Relaxed structures: Fm-3m KF(100) on Pa-3 SrN2O6(100)

4 cells of KF(100) on 1 of SrN2O6(100), with [01-1] along [010]; the film is strained by +3.0% and +3.0% in the plane and −0.9% along its normal. The learned potential PET-MAD placed the film on the substrate, for up to three pairs of terminations. DFT then relaxed up to 6 Å on each side of the interface, with the rest of the substrate held and the rest of the film rigid, and the same atoms of each slab alone.

The interface (28 F, 28 K, 20 N, 60 O and 10 Sr atoms), relaxed in r2SCAN+rVV10:
146
Lattice="7.684 0 0 0 7.684 0 0 0 51.2" pbc="T T F"
O 5.632 3.276 6.833
O 5.904 7.111 6.83
O 7.386 2.014 7.066
O 4.137 5.858 7.073
N 6.281 2.42 7.444
N 5.249 6.258 7.446
O 5.785 1.939 8.525
O 5.745 5.778 8.528
O 2.247 1.552 8.745
O 1.594 5.395 8.749
Sr 7.615 0.006 8.768
Sr 3.914 3.849 8.77
N 2.687 1.147 9.846
N 1.154 4.989 9.851
O 2.175 0.143 10.392
O 3.623 1.745 10.412
O 1.659 3.982 10.393
O 0.217 5.588 10.416
O 5.991 0.169 10.878
O 7.496 1.721 10.927
O 5.527 4.004 10.885
O 4.031 5.565 10.925
N 6.476 1.188 11.414
N 5.048 5.03 11.415
O 5.94 1.676 12.432
O 5.586 5.518 12.432
Sr 3.842 0 12.601
Sr 0 3.842 12.601
O 2.098 2.166 12.769
O 1.744 6.008 12.769
N 2.646 2.646 13.796
N 1.195 6.488 13.796
O 3.674 2.098 14.276
O 2.166 3.674 14.345
O 0.168 5.94 14.276
O 1.676 7.516 14.345
O 6.008 3.674 14.698
O 5.518 7.516 14.698
O 7.516 2.098 14.767
O 4.011 5.94 14.767
N 6.488 2.646 15.247
N 5.037 6.488 15.247
O 5.94 2.166 16.274
O 5.586 6.008 16.274
Sr 0 0 16.442
Sr 3.842 3.842 16.442
O 2.098 1.676 16.611
O 1.744 5.518 16.611
N 2.646 1.195 17.638
N 1.195 5.037 17.638
O 3.674 1.744 18.118
O 0.168 5.586 18.118
O 2.166 0.168 18.186
O 1.676 4.011 18.186
O 6.008 0.168 18.541
O 5.518 4.011 18.541
O 7.516 1.744 18.609
O 4.011 5.586 18.609
N 6.488 1.195 19.089
N 5.037 5.037 19.089
O 5.94 1.676 20.116
O 5.586 5.518 20.116
Sr 3.842 0 20.285
Sr 0 3.842 20.285
O 2.107 2.163 20.48
O 1.729 6.01 20.474
N 2.634 2.642 21.51
N 1.205 6.486 21.507
O 3.634 2.085 22.021
O 2.159 3.678 22.03
O 0.203 5.931 22.015
O 1.676 7.525 22.025
O 7.467 2.102 22.442
O 4.053 5.944 22.443
O 6.007 3.698 22.455
O 5.515 7.541 22.455
N 6.515 2.689 22.997
N 5.006 6.531 22.997
Sr 0.05 0.012 24.121
O 6.063 2.27 24.089
Sr 3.787 3.853 24.124
O 5.458 6.113 24.091
O 1.842 1.997 24.411
O 1.996 5.841 24.413
N 2.378 1.474 25.45
N 1.458 5.315 25.449
O 3.505 1.856 25.802
O 0.329 5.699 25.801
O 1.76 0.58 26.05
O 2.074 4.422 26.05
F 5.775 2.426 28.44
F 5.736 6.268 28.44
K 0.031 0.48 28.522
K 3.812 0.505 28.453
F 1.895 2.411 28.542
K 0.014 4.348 28.453
K 3.795 4.322 28.523
F 1.931 6.253 28.541
F 3.84 0.507 31.078
F 7.67 0.497 31.093
K 1.908 2.422 31.11
K 5.76 2.422 31.073
F 3.839 4.339 31.093
F 7.669 4.349 31.078
K 1.917 6.264 31.11
K 5.75 6.264 31.073
K 3.833 0.502 33.708
K 7.675 0.502 33.708
F 1.912 2.423 33.708
F 5.754 2.423 33.708
K 3.833 4.344 33.708
K 7.675 4.344 33.708
F 1.912 6.265 33.708
F 5.754 6.265 33.708
F 3.833 0.502 36.324
F 7.675 0.502 36.324
K 1.912 2.423 36.324
K 5.754 2.423 36.324
F 3.833 4.344 36.324
F 7.675 4.344 36.324
K 1.912 6.265 36.324
K 5.754 6.265 36.324
K 3.833 0.502 38.939
K 7.675 0.502 38.939
F 1.912 2.423 38.939
F 5.754 2.423 38.939
K 3.833 4.344 38.939
K 7.675 4.344 38.939
F 1.912 6.265 38.939
F 5.754 6.265 38.939
F 3.832 0.505 41.572
F 7.674 0.505 41.572
K 1.922 2.431 41.559
K 5.764 2.431 41.559
F 3.832 4.347 41.572
F 7.674 4.347 41.572
K 1.922 6.273 41.559
K 5.764 6.273 41.559
K 3.834 0.502 44.177
K 7.676 0.502 44.177
F 1.912 2.421 44.157
F 5.754 2.421 44.157
K 3.834 4.344 44.177
K 7.676 4.344 44.177
F 1.912 6.263 44.157
F 5.754 6.263 44.157

The strained slab of Fm-3m KF(100) alone (28 F and 28 K atoms), relaxed in r2SCAN+rVV10:
56
Lattice="7.684 0 0 0 7.684 0 0 0 28.8" pbc="T T F"
K 3.827 0.514 6.547
K 7.669 0.514 6.543
K 3.827 4.354 6.542
K 7.674 4.353 6.546
F 1.905 2.436 6.566
F 5.747 2.436 6.562
F 1.907 6.276 6.564
F 5.749 6.279 6.564
F 3.831 0.516 9.158
F 7.676 0.513 9.157
K 1.913 2.431 9.175
K 5.755 2.433 9.168
F 3.832 4.357 9.156
F 7.673 4.355 9.158
K 1.913 6.273 9.168
K 5.755 6.273 9.169
K 3.834 0.51 11.789
K 7.676 0.51 11.789
F 1.913 2.431 11.789
F 5.755 2.431 11.789
K 3.834 4.352 11.789
K 7.676 4.352 11.789
F 1.913 6.273 11.789
F 5.755 6.273 11.789
F 3.834 0.51 14.405
F 7.676 0.51 14.405
K 1.913 2.431 14.405
K 5.755 2.431 14.405
F 3.834 4.352 14.405
F 7.676 4.352 14.405
K 1.913 6.273 14.405
K 5.755 6.273 14.405
K 3.834 0.51 17.02
K 7.676 0.51 17.02
F 1.913 2.431 17.02
F 5.755 2.431 17.02
K 3.834 4.352 17.02
K 7.676 4.352 17.02
F 1.913 6.273 17.02
F 5.755 6.273 17.02
K 1.922 2.439 19.64
K 5.764 2.439 19.64
K 1.922 6.281 19.64
K 5.764 6.281 19.64
F 3.832 0.513 19.652
F 7.674 0.513 19.652
F 3.832 4.355 19.652
F 7.674 4.355 19.652
F 1.912 2.429 22.238
F 5.754 2.429 22.238
F 1.912 6.271 22.238
F 5.754 6.271 22.238
K 3.834 0.51 22.258
K 7.676 0.51 22.258
K 3.834 4.352 22.258
K 7.676 4.352 22.258
